Relaxed surfaces of Rh3TlO6 (Cmcm)

Miller indices refer to the conventional cell with roughly a = 9.2 Å, b = 5.3 Å, c = 12.8 Å. A slab's termination, or an adsorbate's site, needn't be the most stable one. Unless it was free, the lattice is the bulk crystal's, which may come from another functional.

A (001) slab with O added as an adsorbate (25 O, 12 Rh and 4 Tl atoms), relaxed in RPBE with the first 27 atoms held:
41
Lattice="5.3874 0 0 0.0059 9.3347 0 0 0 27.9046" pbc="T T F"
Tl 1.828 3.113 6.346
O 0.914 1.582 8.329
O 3.579 3.111 8.347
O 0.914 4.639 8.323
O 0.892 7.778 8.345
O 3.587 0.008 8.4
O 3.589 6.216 8.4
Rh 2.696 1.548 9.35
Rh 0.004 3.112 9.346
Rh 2.694 4.674 9.347
Rh 0.01 6.226 9.295
Rh 2.678 7.781 9.297
Rh 0.011 9.328 9.298
O 1.786 0.001 10.307
O 4.504 1.548 10.289
O 1.787 3.106 10.315
O 4.493 4.682 10.287
O 1.801 6.231 10.304
O 4.495 7.771 10.261
Tl 0.892 1.555 12.708
Tl 3.588 6.223 12.696
O 1.796 0.014 15.118
O 4.492 1.564 15.101
O 1.798 3.104 15.143
O 4.483 4.668 15.098
O 1.814 6.215 15.116
O 4.483 7.773 15.09
Rh 5.375 0.015 16.074
Rh 2.698 1.563 16.113
Rh 5.363 3.114 16.112
Rh 2.701 4.656 16.109
Rh 5.384 6.209 16.069
Rh 2.721 7.78 16.058
O 0.883 1.555 16.994
O 0.889 4.669 16.991
O 3.579 3.11 17.07
O 3.605 6.233 17.067
O 0.919 7.779 17.115
O 3.603 9.325 17.063
O 0.91 7.774 18.527
Tl 3.652 7.747 19.412

A (001) slab (24 O, 12 Rh and 4 Tl atoms), relaxed in RPBE with the first 27 atoms held:
40
Lattice="5.3874 0 0 0.0059 9.3347 0 0 0 27.9046" pbc="T T F"
Tl 1.828 3.113 6.346
O 0.914 1.582 8.329
O 3.579 3.111 8.347
O 0.914 4.639 8.323
O 0.892 7.778 8.345
O 3.587 0.008 8.4
O 3.589 6.216 8.4
Rh 2.696 1.548 9.35
Rh 0.004 3.112 9.346
Rh 2.694 4.674 9.347
Rh 0.01 6.226 9.295
Rh 2.678 7.781 9.297
Rh 0.011 9.328 9.298
O 1.786 0.001 10.307
O 4.504 1.548 10.289
O 1.787 3.106 10.315
O 4.493 4.682 10.287
O 1.801 6.231 10.304
O 4.495 7.771 10.261
Tl 0.892 1.555 12.708
Tl 3.588 6.223 12.696
O 1.796 0.014 15.118
O 4.492 1.564 15.101
O 1.798 3.104 15.143
O 4.483 4.668 15.098
O 1.814 6.215 15.116
O 4.483 7.773 15.09
Rh 2.705 7.78 16.027
Rh 5.385 0.001 16.081
Rh 2.7 1.56 16.105
Rh 5.368 3.114 16.106
Rh 2.701 4.66 16.102
Rh 0.005 6.222 16.077
O 0.892 1.549 17.004
O 0.896 4.675 17.004
O 3.581 3.111 17.06
O 3.595 6.239 17.074
O 0.921 7.779 17.063
O 3.595 9.317 17.08
Tl 2.706 7.782 19.094

A (001) slab with Cl added as an adsorbate (1 Cl, 24 O, 12 Rh and 4 Tl atoms), relaxed in RPBE with the first 27 atoms held:
41
Lattice="5.3874 0 0 0.0059 9.3347 0 0 0 27.9046" pbc="T T F"
Tl 1.828 3.113 6.346
O 0.914 1.582 8.329
O 3.579 3.111 8.347
O 0.914 4.639 8.323
O 0.892 7.778 8.345
O 3.587 0.008 8.4
O 3.589 6.216 8.4
Rh 2.696 1.548 9.35
Rh 0.004 3.112 9.346
Rh 2.694 4.674 9.347
Rh 0.01 6.226 9.295
Rh 2.678 7.781 9.297
Rh 0.011 9.328 9.298
O 1.786 0.001 10.307
O 4.504 1.548 10.289
O 1.787 3.106 10.315
O 4.493 4.682 10.287
O 1.801 6.231 10.304
O 4.495 7.771 10.261
Tl 0.892 1.555 12.708
Tl 3.588 6.223 12.696
O 1.796 0.014 15.118
O 4.492 1.564 15.101
O 1.798 3.104 15.143
O 4.483 4.668 15.098
O 1.814 6.215 15.116
O 4.483 7.773 15.09
Rh 5.376 0.001 16.088
Rh 2.703 1.554 16.108
Rh 5.377 3.114 16.102
Rh 2.704 4.662 16.101
Rh 5.388 6.223 16.081
Rh 2.704 7.784 16.086
O 0.896 1.552 16.996
O 3.59 3.113 17.049
O 0.901 4.673 17.002
O 0.903 7.777 16.987
O 3.596 9.326 17.038
O 3.597 6.228 17.055
Tl 3.639 6.317 20.034
Cl 0.947 6.311 21.049

A (001) slab (24 O, 12 Rh and 4 Tl atoms), relaxed in RPBE with the first 27 atoms held:
40
Lattice="5.3874 0 0 0.0059 9.3347 0 0 0 27.9046" pbc="T T F"
Tl 1.828 3.113 6.346
O 0.914 1.582 8.329
O 3.579 3.111 8.347
O 0.914 4.639 8.323
O 0.892 7.778 8.345
O 3.587 0.008 8.4
O 3.589 6.216 8.4
Rh 2.696 1.548 9.35
Rh 0.004 3.112 9.346
Rh 2.694 4.674 9.347
Rh 0.01 6.226 9.295
Rh 2.678 7.781 9.297
Rh 0.011 9.328 9.298
O 1.786 0.001 10.307
O 4.504 1.548 10.289
O 1.787 3.106 10.315
O 4.493 4.682 10.287
O 1.801 6.231 10.304
O 4.495 7.771 10.261
Tl 0.892 1.555 12.708
Tl 3.588 6.223 12.696
O 1.796 0.014 15.118
O 4.492 1.564 15.101
O 1.798 3.104 15.143
O 4.483 4.668 15.098
O 1.814 6.215 15.116
O 4.483 7.773 15.09
Rh 5.384 0.007 16.058
Rh 2.701 1.559 16.109
Rh 5.369 3.114 16.107
Rh 2.702 4.66 16.106
Rh 0.005 6.216 16.055
Rh 2.7 7.78 16.058
O 0.892 1.549 17.003
O 0.896 4.675 17.004
O 3.582 3.11 17.059
O 3.609 6.249 17.075
O 0.889 7.778 17.057
O 3.609 9.307 17.081
Tl 4.527 7.776 19.057
